Relaxed point defects in WRu3 (P63/mmc)

Each is one defect in a periodic cell, named by the atoms that it adds and removes. Nearby atoms may have rearranged, and its site needn't be the most stable one. Unless it was free, the lattice is the bulk crystal's, which may come from another functional.

One W vacancy (Ru36W11), relaxed in r2SCAN:
47
Lattice="8.2022 4.7355 0 -8.2022 4.7355 0 27.3407 0 8.6763" pbc="T T T"
Ru 4.093 0.794 1.085
Ru 8.202 3.148 1.085
Ru 2.739 3.168 1.096
W 5.468 3.157 1.11
Ru -1.379 5.524 1.096
Ru 1.379 5.524 1.073
Ru 4.109 5.529 1.085
Ru 6.842 5.515 1.096
Ru 9.562 5.515 1.073
W 2.734 7.893 1.059
Ru 5.463 7.904 1.073
Ru 15.105 3.904 3.198
Ru 8.205 6.393 3.198
Ru 9.499 8.645 3.198
W 8.199 1.58 3.251
Ru 10.94 1.579 3.251
Ru 6.84 3.933 3.259
Ru 9.568 3.943 3.251
Ru 12.301 3.949 3.251
Ru 4.11 3.957 3.259
W 5.468 6.311 3.251
W 10.939 6.316 3.251
Ru 13.657 6.317 3.259
W 19.138 7.893 5.29
Ru 17.758 0.782 5.423
Ru 13.67 3.172 5.423
Ru 19.121 3.16 5.379
W 21.873 3.157 5.423
Ru 15.043 5.508 5.379
Ru 17.785 5.517 5.423
Ru 23.251 5.538 5.379
Ru 12.297 5.508 5.466
Ru 20.494 5.538 5.466
Ru 16.422 7.896 5.466
W 16.404 3.157 5.555
Ru 21.886 1.581 7.586
W 24.603 1.58 7.594
Ru 17.773 3.943 7.594
Ru 20.501 3.933 7.586
Ru 26.044 3.909 7.647
Ru 28.641 3.904 7.647
Ru 23.23 3.957 7.586
W 21.873 6.311 7.594
Ru 24.603 6.314 7.594
W 27.344 6.316 7.594
Ru 19.135 6.393 7.647
Ru 23.242 8.684 7.594
